Relaxed crystal structures

BiMgO2Cl (P21/m), relaxed in r2SCAN+rVV10:
{"group": "P2_1/m", "cell": {"a": 7.328, "b": 4.038, "c": 5.96, "beta": 93.6}, "sites": [["Mg", "2e", 0.3747, 0.75, 0.0923], ["Bi", "2e", 0.8886, 0.75, 0.2079], ["O", "2e", 0.8913, 0.25, 0.0414], ["O", "2e", 0.6361, 0.75, 0.0121], ["Cl", "2e", 0.6987, 0.25, 0.5179]]}

SrBiO2Cl (P21/m), relaxed in r2SCAN+rVV10:
{"group": "P2_1/m", "cell": {"a": 7.843, "b": 4.233, "c": 6.696, "beta": 105.16}, "sites": [["Sr", "2e", 0.4233, 0.75, 0.1846], ["Bi", "2e", 0.9144, 0.75, 0.1705], ["O", "2e", 0.9146, 0.25, 0.0403], ["O", "2e", 0.656, 0.75, -0.0066], ["Cl", "2e", 0.6876, 0.25, 0.4294]]}

BaBiO2Cl (P21/m), no spin, relaxed in r2SCAN+rVV10:
{"group": "P2_1/m", "cell": {"a": 7.101, "b": 4.354, "c": 7.937, "beta": 103.93}, "sites": [["Ba", "2e", 0.1939, 0.25, 0.4191], ["Bi", "2e", 0.1607, 0.25, 0.9171], ["O", "2e", 0.9484, 0.25, 0.0727], ["O", "2e", 0.9971, 0.25, 0.6648], ["Cl", "2e", 0.5827, 0.25, 0.3002]]}

CaBiO2Cl (Pnma), no spin, relaxed in r2SCAN+rVV10:
{"group": "Pnma", "cell": {"a": 12.56, "b": 4.121, "c": 7.663}, "sites": [["Ca", "4c", 0.0875, 0.75, 0.3828], ["Bi", "4c", 0.0839, 0.75, 0.8648], ["O", "4c", 0.0093, 0.25, 0.8903], ["O", "4c", 0.9875, 0.75, 0.6391], ["Cl", "4c", 0.2273, 0.25, 0.6426]]}

CaBiO2Cl (Cmcm), relaxed in r2SCAN+rVV10:
{"group": "Cmcm", "cell": {"a": 5.566, "b": 11.867, "c": 5.507}, "sites": [["Ca", "4c", 0, 0.0974, 0.25], ["Bi", "4c", 0, 0.4108, 0.25], ["O", "8e", 0.2598, 0, 0], ["Cl", "4c", 0, 0.7553, 0.25]]}

CaBiO2Cl (Pcca), no spin, relaxed in r2SCAN+rVV10:
{"group": "Pcca", "cell": {"a": 5.662, "b": 5.734, "c": 13.041}, "sites": [["Ca", "4d", 0.25, 0, 0.0823], ["Bi", "4e", 0.25, 0.5, 0.9199], ["O", "8f", -0.0049, 0.2639, 0.9952], ["Cl", "4c", 0, 0.1769, 0.25]]}

SrBiO2Cl (C2/m), relaxed in r2SCAN+rVV10:
{"group": "C2/m", "cell": {"a": 13.03, "b": 4.056, "c": 7.849, "beta": 109.07}, "sites": [["Sr", "4i", 0.3561, 0.5, 0.6795], ["Bi", "4i", 0.3379, 0.5, 0.1772], ["O", "4i", 0.26, 0, 0.1108], ["O", "4i", 0.2511, 0.5, 0.3564], ["Cl", "2b", 0.5, 0, 0], ["Cl", "2d", 0.5, 0, 0.5]]}

SrBiO2Cl (P21/m), no spin, relaxed in r2SCAN+rVV10:
{"group": "P2_1/m", "cell": {"a": 7.895, "b": 4.133, "c": 6.823, "beta": 105.39}, "sites": [["Sr", "2e", 0.4111, 0.75, 0.1836], ["Bi", "2e", 0.9189, 0.75, 0.1741], ["O", "2e", 0.9098, 0.25, 0.0355], ["O", "2e", 0.654, 0.75, 0.0217], ["Cl", "2e", 0.2856, 0.25, 0.4468]]}

SrBiO2Cl (P21/m), relaxed in r2SCAN+rVV10:
{"group": "P2_1/m", "cell": {"a": 7.852, "b": 4.18, "c": 13.591, "beta": 105.42}, "sites": [["Sr", "2e", 0.4246, 0.75, 0.3425], ["Sr", "2e", 0.5911, 0.25, 0.1578], ["Bi", "2e", 0.9153, 0.75, 0.3395], ["Bi", "2e", 0.0826, 0.25, 0.1679], ["O", "2e", 0.9174, 0.25, 0.275], ["O", "2e", 0.6552, 0.75, 0.2532], ["O", "2e", 0.0929, 0.75, 0.2373], ["O", "2e", 0.3476, 0.25, 0.2456], ["Cl", "2e", 0.6865, 0.25, 0.4669], ["Cl", "2e", 0.7168, 0.75, 0.024]]}

BiBeO2Cl (C2221), relaxed in r2SCAN+rVV10:
{"group": "C222_1", "cell": {"a": 3.828, "b": 19.425, "c": 3.741}, "sites": [["Be", "4a", 0.7158, 0, 0], ["O", "4b", 0, 0.0483, 0.25], ["O", "4b", 0, 0.4478, 0.25], ["Bi", "4b", 0, 0.8799, 0.25], ["Cl", "4b", 0, 0.6915, 0.25]]}
